Crystal record: TaV8Mo (C2/m)

TaV8Mo was built from V9Mo (C2/m; itself a constructed crystal) by replacing 11.1% of the V by Ta in an ordered pattern.

Method
r2SCAN: meta-GGA DFT, gave the structure
HSE06: hybrid DFT, relaxed for itself
PBEsol: plane-wave DFT, relaxed for itself
MACE-MPA-0: machine-learned potential, relaxed for itself

Computing times, on virtual CPUs of a shared AMD EPYC server
Method | k-points | One run
r2SCAN | 9×9×7 | 1.6 min on 2 CPUs
PBEsol | 9×9×7 | 1.9 min on 1 CPU
HSE06 | 9×9×7 | 66 s on 16 CPUs
MACE-MPA-0 | n/a | under 1 s on 1 CPU
One run is the wall time to compute the 10-atom cell from scratch, at fixed geometry with those k-points, plus any analysis of its bands, orbitals and charges, which differs between methods.

HSE06 tends to make a metal's bands too wide and its moments too large, so a GGA is often nearer to measurement. The density of states is a broadened average over interpolated bands, and can be 20% or more from the value at the Fermi level itself.

Structure
The crystal is monoclinic (C2/m). Its primitive cell in extended XYZ format, in Å:
10
Lattice="6.2336 -2.1362 -0.0397 6.2336 2.1362 -0.0397 -0.7228 0 5.2553" pbc="T T T"
Ta 0 0 0
V 2.245 0 2.096
V 9.499 0 3.08
V 1.929 0 4.723
V 9.816 0 0.452
V 4.307 0 4.157
V 7.438 0 1.019
V 4.751 0 1.559
V 6.993 0 3.617
Mo -0.361 0 2.628

Properties
Method | Formation energy (eV/atom) | Volume per atom (Å³) | Bulk modulus (GPa) | Density of states within 0.4 eV of E_F (states/eV per atom)
r2SCAN | −0.016 | 13.98 | n/a | 1.36
HSE06 | −0.023 | 13.80 | n/a | 0.97
PBEsol | −0.014 | 13.68 | n/a | 1.40
MACE-MPA-0 | −0.012 | 14.15 | 186 | n/a

It has no band gap in r2SCAN, and the states at the Fermi level are mainly V d. It has none in HSE06 either.

Stability
At 0 K, MACE-MPA-0 finds no imaginary vibration in a supercell of 80 atoms. Its r2SCAN energy of mixing from V9Mo and Ta9Mo in the C2/m structure is +20 meV/atom.